Relaxed structures: Fd-3m Mg2GeO4(110) on F-43m InP(110)

1 cell of Mg2GeO4(110) on 2 of InP(110), with [1-10] along [001]; the film is strained by +1.3% and +1.3% in the plane and −0.5% along its normal. The learned potential PET-MAD placed the film on the substrate, for up to three pairs of terminations. DFT then relaxed up to 6 Å on each side of the interface, with the rest of the substrate held and the rest of the film rigid, and the same atoms of each slab alone.

The interface (14 Ge, 22 In, 28 Mg, 56 O and 22 P atoms), relaxed in r2SCAN+rVV10:
142
Lattice="0 5.886 0 -8.3241 0 0 0 0 56" pbc="T T F"
P -6.245 4.235 6.856
P -2.083 4.235 6.856
In -4.165 5.468 7.517
In -0.003 5.468 7.517
In -6.24 2.93 9.076
In -2.079 2.93 9.076
P -8.322 1.466 9.176
P -4.16 1.466 9.176
P -6.242 4.383 11.21
P -2.08 4.383 11.21
In -8.322 5.865 11.27
In -4.16 5.865 11.27
P -4.162 1.472 13.316
P 0 1.472 13.316
In -6.243 2.943 13.316
In -2.081 2.943 13.316
In -4.162 0 15.397
In 0 0 15.397
P -6.243 4.415 15.397
P -2.081 4.415 15.397
P -4.162 1.472 17.478
P 0 1.472 17.478
In -6.243 2.943 17.478
In -2.081 2.943 17.478
In -4.162 0 19.559
In 0 0 19.559
P -6.243 4.415 19.559
P -2.081 4.415 19.559
P -4.162 1.472 21.64
P 0 1.472 21.64
In -6.243 2.943 21.64
In -2.081 2.943 21.64
In -4.183 0.006 23.722
P -2.1 4.422 23.716
In -8.296 5.824 23.651
P -6.22 4.36 23.795
P -8.303 1.559 25.602
In -2.121 2.927 25.792
P -4.13 1.384 25.856
In -6.152 2.897 25.945
In -0.504 5.804 27.377
P -2.187 4.16 27.991
P -6.435 4.555 27.965
In -4.168 5.753 27.969
O -0.905 1.298 28.957
O -5.341 1.432 29.02
Mg -7.267 1.5 29.171
O -3.453 0.036 30.301
Mg -1.431 2.809 30.269
Mg -1.395 0.023 30.433
Ge -6.658 4.381 30.355
Ge -4.434 1.507 30.53
O -7.671 2.93 30.456
O -3.408 2.885 30.457
O -7.618 5.855 30.486
O -5.535 4.388 31.745
Mg -3.465 4.4 31.713
O -1.381 4.385 31.775
O -1.406 1.45 31.859
Mg -7.694 1.462 31.906
O -5.595 1.465 31.878
O -3.482 5.881 33.234
Ge -2.463 1.469 33.289
Mg -5.558 2.939 33.277
O -3.482 2.933 33.277
O -7.649 2.954 33.29
Ge -0.373 4.4 33.259
O -7.65 5.85 33.295
Mg -5.565 5.864 33.265
Mg -7.644 1.462 34.715
O -5.563 1.464 34.709
O -1.402 1.459 34.722
O -5.565 4.401 34.709
Mg -3.484 4.404 34.715
O -1.403 4.407 34.721
Ge -4.521 1.454 36.161
O -3.498 2.914 36.16
Mg -1.402 2.933 36.16
O -7.63 2.951 36.16
Ge -6.607 4.412 36.161
O -7.647 5.874 36.161
O -3.482 5.878 36.16
Mg -1.402 5.875 36.16
Mg -7.646 1.462 37.606
O -5.565 1.464 37.612
O -1.403 1.458 37.599
O -5.564 4.402 37.612
Mg -3.482 4.405 37.606
O -1.401 4.407 37.6
O -3.468 0.008 39.051
Ge -2.445 1.469 39.051
O -7.644 2.935 39.051
Mg -5.564 2.932 39.051
O -3.484 2.931 39.051
Ge -0.359 4.397 39.052
O -7.66 5.857 39.051
Mg -5.564 5.876 39.051
Mg -7.644 1.462 40.497
O -5.563 1.464 40.491
O -1.402 1.459 40.503
O -5.565 4.401 40.49
Mg -3.484 4.404 40.496
O -1.403 4.407 40.503
Ge -4.521 1.454 41.943
O -3.498 2.914 41.942
Mg -1.402 2.933 41.942
O -7.63 2.951 41.942
Ge -6.607 4.412 41.942
O -7.647 5.874 41.942
O -3.482 5.878 41.942
Mg -1.402 5.875 41.942
Mg -7.646 1.462 43.387
O -5.565 1.464 43.394
O -1.403 1.458 43.381
O -5.564 4.402 43.394
Mg -3.482 4.405 43.388
O -1.401 4.407 43.381
Mg -5.511 0.026 44.817
Ge -2.464 1.461 44.828
Mg -5.511 2.897 44.817
O -3.46 2.94 44.821
O -3.462 5.87 44.82
O -7.646 2.981 44.879
Ge -0.414 4.405 44.851
O -7.644 5.828 44.877
O -1.372 1.461 46.215
O -5.515 4.405 46.211
Mg -7.666 1.461 46.273
O -5.614 1.462 46.266
Mg -3.474 4.404 46.43
O -1.357 4.404 46.386
Ge -6.833 4.404 47.292
O -3.482 0.039 47.688
O -3.484 2.884 47.688
Mg -1.528 0.136 47.764
Ge -4.516 1.461 47.788
Mg -1.528 2.784 47.764
O -7.644 2.984 47.768
O -7.647 5.821 47.764
Mg -7.429 1.459 49.123
O -0.995 1.462 49.059
O -5.554 1.459 49.151

The strained slab of Fd-3m Mg2GeO4(110) alone (14 Ge, 28 Mg and 56 O atoms), relaxed in r2SCAN+rVV10:
98
Lattice="0 5.886 0 -8.3241 0 0 0 0 33.6" pbc="T T F"
Mg -7.431 1.459 6.696
O -5.549 1.46 6.697
O -1.001 1.459 6.794
Mg -1.528 0.134 8.08
Ge -4.515 1.459 8.062
Mg -1.528 2.784 8.081
O -7.636 2.984 8.083
O -7.636 5.82 8.082
O -3.482 0.035 8.164
O -3.481 2.882 8.164
Ge -6.826 4.402 8.554
Mg -3.471 4.402 9.425
O -1.356 4.402 9.471
Mg -7.66 1.459 9.562
O -5.608 1.459 9.588
O -1.371 1.458 9.633
O -5.512 4.402 9.643
Mg -5.51 0.022 11.033
Ge -2.459 1.458 11.026
Mg -5.51 2.895 11.033
O -3.457 2.935 11.029
O -7.646 2.972 10.978
Ge -0.407 4.402 11.003
O -7.644 5.83 10.978
O -3.458 5.869 11.03
Mg -7.641 1.459 12.464
O -5.56 1.461 12.458
O -1.398 1.456 12.47
O -5.561 4.398 12.457
Mg -3.481 4.401 12.463
O -1.399 4.404 12.47
Ge -4.518 1.451 13.91
O -7.627 2.948 13.909
O -3.494 2.911 13.909
Mg -1.399 2.93 13.909
Ge -6.604 4.409 13.909
O -7.643 5.871 13.909
O -3.479 5.875 13.909
Mg -1.399 5.872 13.909
O -1.399 1.455 15.348
O -1.398 4.404 15.348
Mg -7.643 1.458 15.354
O -5.561 1.461 15.361
O -5.56 4.399 15.361
Mg -3.479 4.402 15.355
O -3.465 0.005 16.799
Ge -2.441 1.466 16.8
O -7.641 2.932 16.799
Mg -5.561 2.929 16.799
O -3.481 2.928 16.8
Ge -0.356 4.394 16.8
O -7.657 5.854 16.8
Mg -5.561 5.873 16.8
Mg -7.641 1.459 18.245
O -5.56 1.461 18.239
O -5.561 4.398 18.238
Mg -3.481 4.401 18.245
O -1.398 1.456 18.252
O -1.399 4.404 18.251
Ge -4.518 1.451 19.691
O -7.627 2.948 19.69
O -3.494 2.911 19.69
Mg -1.399 2.93 19.69
Ge -6.604 4.409 19.691
O -7.643 5.871 19.691
O -3.479 5.875 19.69
Mg -1.399 5.872 19.69
Mg -7.643 1.458 21.136
O -5.561 1.461 21.142
O -1.399 1.455 21.129
O -5.56 4.399 21.142
Mg -3.479 4.402 21.136
O -1.398 4.404 21.13
Mg -5.508 0.023 22.565
Ge -2.46 1.458 22.576
Mg -5.507 2.894 22.566
O -3.457 2.937 22.57
O -7.643 2.978 22.627
Ge -0.41 4.402 22.599
O -7.641 5.825 22.626
O -3.459 5.867 22.569
Mg -7.663 1.458 24.022
O -5.611 1.459 24.015
O -1.368 1.458 23.964
O -5.511 4.402 23.959
O -1.354 4.4 24.135
Mg -3.471 4.401 24.178
Ge -6.83 4.4 25.041
O -3.478 0.036 25.436
O -3.48 2.881 25.437
Mg -1.524 0.133 25.513
Ge -4.513 1.458 25.537
Mg -1.525 2.781 25.513
O -7.64 2.981 25.517
O -7.643 5.818 25.513
O -0.991 1.458 26.808
Mg -7.425 1.456 26.872
O -5.55 1.456 26.899

The interface (14 Ge, 22 In, 28 Mg, 56 O and 22 P atoms), relaxed in r2SCAN+rVV10:
142
Lattice="0 5.886 0 -8.3241 0 0 0 0 56" pbc="T T F"
P -6.245 4.235 6.535
P -2.083 4.235 6.535
In -4.165 5.468 7.196
In -0.003 5.468 7.196
In -6.24 2.93 8.755
In -2.079 2.93 8.755
P -8.322 1.466 8.855
P -4.16 1.466 8.855
P -6.242 4.383 10.889
P -2.08 4.383 10.889
In -8.322 5.865 10.949
In -4.16 5.865 10.949
P -4.162 1.472 12.995
P 0 1.472 12.995
In -6.243 2.943 12.995
In -2.081 2.943 12.995
In -4.162 0 15.076
In 0 0 15.076
P -6.243 4.415 15.076
P -2.081 4.415 15.076
P -4.162 1.472 17.157
P 0 1.472 17.157
In -6.243 2.943 17.157
In -2.081 2.943 17.157
In -4.162 0 19.238
In 0 0 19.238
P -6.243 4.415 19.238
P -2.081 4.415 19.238
P -4.162 1.472 21.319
P 0 1.472 21.319
In -6.243 2.943 21.319
In -2.081 2.943 21.319
P -2.107 4.42 23.389
In -4.195 5.87 23.394
In 0 5.864 23.378
P -6.253 4.371 23.452
P -0.075 1.574 25.376
In -2.247 2.954 25.467
P -4.201 1.328 25.552
In -6.196 2.88 25.561
In -0.097 5.726 27.166
P -6.198 4.552 27.55
P -2.126 4.228 27.653
In -3.97 0.405 28.005
Mg -0.341 2.88 28.778
O -7.859 1.048 28.884
O -6.914 3.823 28.967
Ge -0.109 0.709 30.508
Mg -3.132 2.172 30.521
O -1.128 2.21 30.503
O -5.093 2.262 30.472
O -5.036 5.114 30.502
O -1.076 5.152 30.505
Ge -6.036 3.703 30.557
Mg -3.056 5.168 30.577
Mg -5.208 0.746 31.782
O -7.266 0.73 31.853
O -3.094 0.742 31.935
O -7.266 3.674 31.851
O -3.083 3.666 31.915
Mg -1.017 3.682 31.87
Mg -7.254 2.205 33.331
O -5.183 2.214 33.329
O -1.004 2.196 33.341
Mg -7.256 5.148 33.333
O -5.185 5.137 33.33
O -1.009 5.161 33.348
Ge -2.034 0.738 33.366
Ge -4.156 3.676 33.351
O -7.26 0.737 34.775
Mg -5.179 0.733 34.781
O -3.098 0.73 34.787
O -7.258 3.674 34.775
O -3.097 3.679 34.788
Mg -1.015 3.676 34.782
Ge -8.302 0.726 36.227
O -5.193 2.223 36.227
Mg -3.098 2.205 36.226
O -1.001 2.187 36.226
Ge -6.216 3.684 36.227
O -5.177 5.146 36.226
Mg -3.097 5.149 36.226
O -1.018 5.15 36.227
O -7.259 0.736 37.678
Mg -5.177 0.733 37.672
O -3.096 0.731 37.666
O -7.26 3.673 37.678
O -3.098 3.68 37.665
Mg -1.017 3.676 37.672
Ge -2.054 0.741 39.118
Mg -7.259 2.206 39.117
O -5.179 2.207 39.117
O -1.015 2.203 39.117
Ge -4.14 3.669 39.117
Mg -7.26 5.148 39.117
O -5.163 5.13 39.117
O -1.031 5.166 39.117
O -7.26 0.737 40.556
Mg -5.179 0.733 40.562
O -3.098 0.73 40.569
O -7.258 3.674 40.556
O -3.097 3.679 40.569
Mg -1.015 3.676 40.563
Ge -8.302 0.726 42.008
O -5.193 2.223 42.008
Mg -3.098 2.205 42.008
O -1.001 2.187 42.008
Ge -6.216 3.684 42.009
O -5.177 5.146 42.008
Mg -3.097 5.149 42.008
O -1.018 5.15 42.008
O -3.096 0.731 43.447
O -3.098 3.68 43.447
O -7.259 0.736 43.46
Mg -5.177 0.733 43.454
O -7.26 3.673 43.46
Mg -1.017 3.676 43.453
Ge -2.001 0.726 44.841
Ge -4.201 3.673 44.842
Mg -7.255 2.213 44.934
O -5.196 2.2 44.902
O -1.001 2.197 44.906
Mg -7.258 5.148 44.931
O -5.201 5.151 44.909
O -0.985 5.151 44.91
O -3.111 0.696 46.229
O -3.037 3.676 46.194
O -7.214 3.684 46.368
O -7.352 0.774 46.475
Mg -0.926 3.698 46.451
Mg -5.314 0.674 46.553
Mg -3.097 2.194 47.413
Mg -3.132 5.114 47.466
O -4.954 2.201 47.753
Ge -6.056 3.572 47.81
O -5.014 5.006 47.803
Ge -0.12 0.866 47.921
O -1.221 2.243 47.856
O -1.224 5.172 47.9
O -7.06 3.317 49.154
Mg -0.05 4.559 49.411
O -7.817 0.473 49.455

The strained slab of Fd-3m Mg2GeO4(110) alone (14 Ge, 28 Mg and 56 O atoms), relaxed in r2SCAN+rVV10:
98
Lattice="0 5.886 0 -8.3241 0 0 0 0 34.56" pbc="T T F"
O -7.832 0.463 6.94
Mg -0.075 4.542 6.974
O -7.073 3.307 7.224
Ge -0.136 0.847 8.477
O -1.248 2.217 8.541
O -1.245 5.151 8.5
O -4.982 2.179 8.639
Ge -6.082 3.555 8.584
O -5.038 4.991 8.59
Mg -3.153 5.095 8.931
Mg -3.123 2.171 8.98
Mg -5.336 0.654 9.847
O -7.372 0.75 9.923
Mg -0.953 3.671 9.949
O -7.24 3.66 10.022
O -3.133 0.675 10.168
O -3.064 3.653 10.201
Mg -7.277 2.192 11.467
O -5.218 2.179 11.491
O -1.024 2.175 11.486
Mg -7.282 5.127 11.465
O -5.224 5.129 11.483
O -1.011 5.129 11.483
Ge -2.024 0.705 11.559
Ge -4.224 3.652 11.558
O -7.283 0.715 12.937
Mg -5.203 0.712 12.944
O -7.282 3.652 12.938
Mg -1.039 3.655 12.944
O -3.121 0.709 12.95
O -3.12 3.658 12.95
Ge -0.001 0.705 14.389
O -5.216 2.202 14.389
Mg -3.121 2.184 14.389
O -1.025 2.166 14.389
Ge -6.24 3.663 14.39
O -5.2 5.125 14.389
Mg -3.121 5.128 14.389
O -1.041 5.129 14.389
O -7.282 0.715 15.841
Mg -5.201 0.712 15.835
O -3.12 0.709 15.828
O -7.283 3.652 15.841
O -3.121 3.658 15.828
Mg -1.041 3.655 15.834
Ge -2.078 0.72 17.281
Mg -7.283 2.184 17.28
O -5.203 2.186 17.28
O -1.038 2.182 17.28
Ge -4.163 3.648 17.28
Mg -7.283 5.127 17.28
O -5.187 5.109 17.28
O -1.054 5.145 17.28
O -7.283 0.715 18.719
Mg -5.203 0.712 18.725
O -3.121 0.709 18.731
O -7.282 3.652 18.719
O -3.12 3.658 18.732
Mg -1.039 3.655 18.726
Ge -0.001 0.705 20.171
O -5.216 2.202 20.171
Mg -3.121 2.184 20.17
O -1.025 2.166 20.17
Ge -6.24 3.663 20.171
O -5.2 5.125 20.17
Mg -3.121 5.128 20.17
O -1.041 5.129 20.171
O -7.282 0.715 21.622
Mg -5.201 0.712 21.616
O -3.12 0.709 21.61
O -7.283 3.652 21.622
O -3.121 3.658 21.609
Mg -1.041 3.655 21.616
Ge -2.025 0.705 23.003
Ge -4.224 3.652 23.005
Mg -7.278 2.192 23.096
O -5.219 2.179 23.064
O -1.024 2.175 23.069
Mg -7.282 5.127 23.093
O -5.225 5.13 23.072
O -1.009 5.13 23.072
O -3.135 0.675 24.391
O -3.06 3.655 24.357
O -7.237 3.663 24.531
O -7.375 0.753 24.637
Mg -0.949 3.677 24.614
Mg -5.337 0.653 24.716
Mg -3.12 2.173 25.576
Mg -3.155 5.093 25.628
O -4.977 2.18 25.915
O -1.244 2.222 26.018
Ge -6.079 3.551 25.972
O -5.037 4.985 25.965
Ge -0.143 0.845 26.084
O -1.248 5.151 26.062
O -7.083 3.296 27.317
O -7.84 0.452 27.617
Mg -0.074 4.538 27.573
